Relaxed surfaces of GaZn3Mg12Se16 (R3m)

Miller indices refer to the conventional cell with roughly a = 16.6 Å, c = 20.3 Å. A slab's termination, or an adsorbate's site, needn't be the most stable one. Unless it was free, the lattice is the bulk crystal's, which may come from another functional.

A (01-12) slab (4 Ga, 48 Mg, 64 Se and 12 Zn atoms), relaxed in r2SCAN with the first 64 atoms held:
128
Lattice="11.7871 0 0 0 16.6659 0 0 0 30.3346" pbc="T T F"
Mg 2.909 2 11.399
Mg 8.834 2.085 11.391
Se 1.474 4.16 11.374
Se 7.314 4.168 11.356
Mg 8.868 6.192 11.448
Mg 2.923 6.26 11.374
Mg 2.923 10.406 11.374
Mg 8.868 10.473 11.448
Se 1.474 12.506 11.374
Se 7.314 12.498 11.356
Mg 8.834 14.581 11.391
Mg 2.909 14.666 11.399
Se 1.425 0 11.498
Se 7.319 0 11.467
Se 1.427 8.333 11.487
Se 7.312 8.333 11.507
Zn 5.853 0 13.502
Se 4.454 2.053 13.482
Se 10.28 2.182 13.46
Mg 5.939 4.127 13.508
Mg 0.025 4.192 13.498
Se 4.491 6.338 13.501
Se 10.363 6.324 13.514
Zn 0.013 8.333 13.512
Ga 5.9 8.333 13.504
Se 4.491 10.328 13.501
Se 10.363 10.342 13.514
Mg 0.025 12.474 13.498
Mg 5.939 12.539 13.508
Se 10.28 14.484 13.46
Se 4.454 14.613 13.482
Ga 10.849 0 14.838
Se 7.268 0 15.536
Se 1.439 8.333 15.524
Se 7.311 8.333 15.496
Se 1.579 0 15.644
Mg 2.973 2.106 15.584
Mg 8.852 2.059 15.601
Mg 8.87 6.2 15.582
Mg 2.932 6.266 15.631
Mg 2.932 10.4 15.631
Mg 8.87 10.466 15.582
Mg 2.973 14.559 15.584
Mg 8.852 14.607 15.601
Se 1.444 4.181 15.651
Se 7.324 4.162 15.659
Se 1.444 12.485 15.651
Se 7.324 12.504 15.659
Mg 5.836 0 17.643
Mg 11.764 0 17.662
Se 4.469 2.156 17.683
Se 10.354 2.182 17.719
Zn 0.004 4.2 17.705
Zn 5.891 4.175 17.671
Se 4.468 6.19 17.668
Se 10.354 6.226 17.657
Mg 0.077 8.333 17.735
Mg 5.855 8.333 17.699
Se 10.354 10.44 17.657
Se 4.468 10.476 17.668
Zn 0.004 12.466 17.705
Zn 5.891 12.491 17.671
Se 4.469 14.51 17.683
Se 10.354 14.484 17.719
Se 1.372 0 7.093
Se 7.298 0 7.13
Se 1.247 4.157 7.186
Se 7.162 4.164 7.161
Se 1.396 8.333 7.154
Se 7.339 8.333 7.193
Se 1.247 12.508 7.186
Se 7.162 12.502 7.161
Mg 2.564 2.09 7.682
Mg 8.49 2.108 7.663
Mg 2.562 6.204 7.673
Mg 8.489 6.191 7.699
Mg 2.562 10.462 7.673
Mg 8.489 10.475 7.699
Mg 2.564 14.576 7.682
Mg 8.49 14.558 7.663
Mg 0.106 0 9.335
Mg 5.908 0 9.268
Se 4.477 2.149 9.335
Se 10.377 2.131 9.335
Zn 0.045 4.14 9.304
Zn 5.927 4.145 9.258
Se 4.473 6.189 9.336
Mg 0.01 8.333 9.285
Mg 5.873 8.333 9.251
Se 4.473 10.477 9.336
Zn 0.045 12.526 9.304
Zn 5.927 12.521 9.258
Se 4.477 14.517 9.335
Se 10.377 14.534 9.335
Se 10.374 6.186 9.378
Se 10.374 10.48 9.378
Se 7.402 4.2 19.622
Se 7.402 12.466 19.622
Mg 2.904 2.095 19.739
Se 1.472 4.192 19.723
Se 7.359 8.333 19.747
Se 1.472 12.473 19.723
Mg 2.904 14.571 19.739
Se 1.441 0 19.818
Se 7.381 0 19.765
Mg 2.961 6.321 19.828
Se 1.457 8.333 19.821
Mg 2.961 10.345 19.828
Mg 8.926 2.17 19.862
Mg 8.957 6.3 19.874
Mg 8.957 10.366 19.874
Mg 8.926 14.496 19.862
Ga 5.529 0 21.233
Zn 5.516 8.333 21.321
Zn 11.35 0 21.35
Mg 5.648 4.241 21.377
Mg 5.648 12.425 21.377
Mg 11.404 4.196 21.479
Mg 11.404 12.47 21.479
Se 4.466 1.974 21.891
Se 4.466 14.692 21.891
Se 10.268 2.002 21.999
Se 10.199 6.25 22.023
Se 4.404 6.311 21.96
Se 4.404 10.355 21.96
Se 10.199 10.416 22.023
Se 10.268 14.664 21.999
Ga 0.148 8.333 22.473

A (01-12) slab (4 Ga, 48 Mg, 64 Se and 12 Zn atoms), relaxed in r2SCAN with the first 64 atoms held:
128
Lattice="11.7871 0 0 0 16.6659 0 0 0 29.0089" pbc="T T F"
Se 4.454 2.053 11.335
Se 10.28 2.182 11.314
Se 10.28 14.484 11.314
Se 4.454 14.613 11.335
Zn 5.853 0 11.356
Mg 5.939 4.127 11.361
Mg 0.025 4.192 11.352
Se 4.491 6.338 11.354
Se 10.363 6.324 11.367
Zn 0.013 8.333 11.365
Ga 5.9 8.333 11.357
Se 4.491 10.328 11.354
Se 10.363 10.342 11.367
Mg 0.025 12.474 11.352
Mg 5.939 12.539 11.361
Ga 10.849 0 12.691
Se 7.311 8.333 13.35
Se 7.268 0 13.389
Mg 2.973 2.106 13.438
Mg 8.87 6.2 13.435
Se 1.439 8.333 13.378
Mg 8.87 10.466 13.435
Mg 2.973 14.559 13.438
Se 1.579 0 13.497
Mg 8.852 2.059 13.455
Se 1.444 4.181 13.504
Se 7.324 4.162 13.512
Mg 2.932 6.266 13.484
Mg 2.932 10.4 13.484
Se 1.444 12.485 13.504
Se 7.324 12.504 13.512
Mg 8.852 14.607 13.455
Mg 5.836 0 15.496
Mg 11.764 0 15.515
Se 4.469 2.156 15.537
Zn 5.891 4.175 15.525
Se 4.468 6.19 15.521
Se 10.354 6.226 15.51
Se 10.354 10.44 15.51
Se 4.468 10.476 15.521
Zn 5.891 12.491 15.525
Se 4.469 14.51 15.537
Se 10.354 2.182 15.572
Zn 0.004 4.2 15.558
Mg 0.077 8.333 15.589
Mg 5.855 8.333 15.552
Zn 0.004 12.466 15.558
Se 10.354 14.484 15.572
Se 7.309 4.165 17.546
Se 7.309 12.501 17.546
Mg 2.918 2.073 17.564
Mg 8.863 2.141 17.638
Se 1.469 4.173 17.564
Mg 8.828 6.248 17.581
Mg 2.904 6.333 17.589
Mg 2.904 10.333 17.589
Mg 8.828 10.418 17.581
Se 1.469 12.493 17.564
Mg 8.863 14.525 17.638
Mg 2.918 14.593 17.564
Se 1.422 0 17.676
Se 7.307 0 17.697
Se 1.42 8.333 17.687
Se 7.314 8.333 17.657
Se 4.415 2.159 7.023
Se 4.411 6.192 7.041
Se 4.411 10.473 7.041
Se 4.415 14.507 7.023
Se 10.32 2.122 7.084
Se 10.289 6.183 7.112
Se 10.289 10.482 7.112
Se 10.32 14.544 7.084
Mg 5.559 0 7.605
Mg 5.564 8.333 7.568
Mg 11.463 8.333 7.638
Mg 11.558 0 7.739
Zn 11.379 4.136 7.745
Zn 5.486 4.154 7.675
Zn 5.486 12.512 7.675
Zn 11.379 12.53 7.745
Mg 2.968 2.024 9.145
Mg 2.977 6.248 9.139
Mg 2.977 10.418 9.139
Mg 2.968 14.641 9.145
Mg 8.86 2.088 9.172
Se 7.337 4.18 9.23
Mg 8.905 6.197 9.236
Mg 8.905 10.469 9.236
Se 7.337 12.486 9.23
Mg 8.86 14.578 9.172
Se 1.501 4.174 9.252
Se 1.501 12.492 9.252
Se 1.545 0 9.436
Se 7.358 0 9.372
Se 1.504 8.333 9.371
Se 7.354 8.333 9.4
Se 4.443 6.29 19.639
Se 4.443 10.375 19.639
Ga 5.89 0 19.695
Se 4.488 2.001 19.671
Se 10.371 2.02 19.709
Mg 5.941 4.225 19.75
Mg 11.765 4.228 19.721
Se 10.314 6.31 19.696
Zn 5.868 8.333 19.718
Se 10.314 10.356 19.696
Mg 5.941 12.441 19.75
Mg 11.765 12.438 19.721
Se 10.371 14.645 19.709
Se 4.488 14.665 19.671
Zn 0.037 0 19.758
Mg 2.537 2.053 21.35
Mg 8.468 2.138 21.339
Mg 2.572 6.32 21.331
Mg 2.572 10.346 21.331
Mg 8.468 14.528 21.339
Mg 2.537 14.613 21.35
Mg 8.445 6.344 21.386
Mg 8.445 10.321 21.386
Se 7.123 0 21.745
Ga 10.87 8.333 21.666
Se 1.405 4.179 21.84
Se 6.98 8.333 21.84
Se 1.405 12.487 21.84
Se 1.252 0 21.879
Se 7.238 4.185 21.93
Se 7.238 12.48 21.93
Se 1.554 8.333 22.337
